Relaxed surfaces of In3Sb2Sn3 (P-4m2)

Miller indices refer to the conventional cell with roughly a = 4.6 Å, c = 13.1 Å. A slab's termination, or an adsorbate's site, needn't be the most stable one. Unless it was free, the lattice is the bulk crystal's, which may come from another functional.

A (110) slab (12 In, 8 Sb and 12 Sn atoms), relaxed in r2SCAN:
32
Lattice="6.4796 0 0 0 13.463 0 0 0 27.2993" pbc="T T F"
Sb 1.899 2.493 7.063
Sn 3.717 4.443 8.173
Sn 2.895 7.172 8.588
In 6.431 3.527 8.923
In 2.861 0.666 8.981
In 0.754 9.115 9.291
Sb 1.734 11.77 10.16
Sn 1.635 5.202 10.445
Sb 5.038 1.585 10.493
Sn 4.801 8.227 10.48
In 3.355 3.424 11.929
In 3.422 10.255 11.94
In 0.141 13.242 12.062
Sn 0.013 6.73 12.237
Sb 1.711 1.69 13.513
Sn 1.712 8.591 13.541
Sn 4.952 4.872 13.758
Sb 4.95 11.773 13.787
Sn 3.253 6.733 15.062
In 3.38 0.221 15.237
In 0.183 3.208 15.359
In 0.115 10.039 15.37
Sn 1.561 5.236 16.819
Sb 1.798 11.878 16.807
Sn 4.875 8.261 16.854
Sb 4.974 1.693 17.139
In 3.993 4.348 18.009
In 6.1 12.797 18.319
In 3.191 9.936 18.376
Sn 6.135 6.291 18.711
Sn 0.477 9.02 19.126
Sb 5.138 10.97 20.237

A (110) slab (12 In, 8 Sb and 12 Sn atoms), relaxed in r2SCAN with the first 16 atoms held:
32
Lattice="6.4796 0 0 0 13.463 0 0 0 25.6794" pbc="T T F"
In 0 0 10.41
In 3.24 3.34 10.41
Sn 0 6.731 10.41
In 3.24 10.123 10.41
Sb 1.62 1.676 12.03
Sn 4.86 5.064 12.03
Sn 1.62 8.399 12.03
Sb 4.86 11.787 12.03
In 3.24 0 13.65
In 0 3.34 13.65
Sn 3.24 6.731 13.65
In 0 10.123 13.65
Sb 4.86 1.676 15.27
Sn 1.62 5.064 15.27
Sn 4.86 8.399 15.27
Sb 1.62 11.787 15.27
Sn 3.24 6.731 6.748
In 5.479 4.884 7.578
In 1 8.579 7.578
In 3.24 0 8.466
Sb 5.134 1.928 8.642
Sb 1.346 11.535 8.642
Sn 1.74 5.155 8.737
Sn 4.74 8.308 8.737
In 2.968 2.981 16.909
Sn 0 6.731 16.896
In 3.511 10.482 16.909
In 0 0 16.991
Sn 4.045 5.52 17.902
Sn 2.435 7.943 17.902
Sb 2.151 0.965 18.715
Sb 4.328 12.498 18.715

A (001) slab (6 In, 4 Sb and 6 Sn atoms), relaxed in r2SCAN with the first 6 atoms held:
16
Lattice="6.4796 0 0 0 6.4796 0 0 0 27.803" pbc="T T F"
Sb 1.62 1.62 12.186
Sb 4.86 4.86 12.186
In 3.24 0 13.85
In 0 3.24 13.85
Sn 4.86 1.62 15.574
Sn 1.62 4.86 15.574
In 3.24 0 8.616
Sb 5.142 1.902 8.732
Sb 1.338 4.578 8.732
In 0 0 10.483
In 3.24 3.24 10.483
Sn 0 0 17.281
Sn 3.24 3.24 17.281
Sn 2.049 1.191 19.007
Sn 4.43 5.289 19.007
In 0 3.24 19.2

A (100) slab (9 In, 6 Sb and 9 Sn atoms), relaxed in r2SCAN with the first 8 atoms held:
24
Lattice="4.5818 0 0 0 13.463 0 0 0 25.7945" pbc="T T F"
In 0 0 11.752
Sb 2.291 1.676 11.752
Sn 0 6.731 11.752
Sn 2.291 8.399 11.752
In 2.291 3.34 14.043
Sn 0 5.064 14.043
In 2.291 10.123 14.043
Sb 0 11.787 14.043
Sn 0 6.471 6.839
Sb 2.291 1.993 6.89
In 0 0.614 7.711
Sn 2.291 7.845 7.81
In 2.291 3.344 9.422
Sn 0 5.142 9.387
Sb 0 11.81 9.398
In 2.291 10.164 9.51
Sb 2.291 1.631 16.317
Sn 2.291 8.334 16.257
Sn 0 6.654 16.422
In 0 13.381 16.456
In 2.291 3.855 18.06
In 2.291 10.516 18.063
Sb 0 11.926 18.891
Sn 0 5.417 19.019

A (101) slab (9 In, 6 Sb and 9 Sn atoms), relaxed in r2SCAN with the first 10 atoms held:
24
Lattice="4.5818 0 0 0 14.2213 0 0 0 26.8153" pbc="T T F"
Sn 0 4.056 10.97
In 0 12.745 11.507
Sb 2.291 0.111 12.048
In 2.291 8.845 12.6
Sb 0 10.42 13.136
Sn 0 4.896 13.676
Sn 2.291 6.475 14.213
In 2.291 0.948 14.752
Sn 0 2.58 15.308
In 0 11.269 15.845
Sb 2.291 2.02 7.522
In 0 0.476 7.84
Sb 0 12.002 8.702
In 2.291 10.367 8.876
Sn 0 6.277 9.203
Sn 2.291 7.75 9.913
In 2.291 2.441 10.373
Sb 2.291 12.883 16.388
In 2.291 7.909 16.755
Sn 2.291 5.198 17.727
Sb 0 9.179 17.752
Sn 0 3.498 17.99
In 2.291 0.354 18.661
Sn 0 1.522 20.068

A (100) slab (18 In, 12 Sb and 18 Sn atoms), relaxed in r2SCAN:
48
Lattice="4.5818 0 0 0 26.9259 0 0 0 28.0854" pbc="T T F"
Sb 2.291 1.854 6.868
Sn 0 6.724 7.089
In 0 0.524 7.735
Sn 2.291 7.784 8.437
Sn 0 18.961 8.973
Sb 0 11.829 9.1
In 2.291 3.259 9.38
Sn 0 5.033 9.428
Sb 0 25.219 9.47
In 2.291 10.428 9.891
In 2.291 17.368 9.927
In 2.291 23.701 10.078
In 0 13.411 11.455
Sb 2.291 15.104 11.637
Sb 2.291 1.585 11.729
Sn 2.291 8.172 11.689
Sn 0 20.017 11.653
Sn 0 6.519 11.854
In 0 26.838 11.894
Sn 2.291 21.685 12.029
Sb 0 11.779 13.835
In 2.291 10.098 13.871
Sn 0 18.345 13.946
In 2.291 16.664 14.019
In 2.291 3.201 14.066
Sn 0 4.882 14.14
In 2.291 23.561 14.215
Sb 0 25.242 14.25
Sn 2.291 8.222 16.056
In 0 13.375 16.192
Sn 0 19.982 16.232
Sb 2.291 1.641 16.449
Sn 0 6.554 16.433
Sb 2.291 15.048 16.356
Sn 2.291 21.635 16.397
In 0 26.874 16.63
In 2.291 10.238 18.007
In 2.291 3.905 18.158
In 2.291 23.891 18.194
Sb 0 11.757 18.615
In 2.291 16.722 18.706
Sn 0 18.496 18.658
Sb 0 25.292 18.986
Sn 0 5.498 19.112
Sn 2.291 21.247 19.648
In 0 13.987 20.351
Sn 0 20.187 20.996
Sb 2.291 15.317 21.218
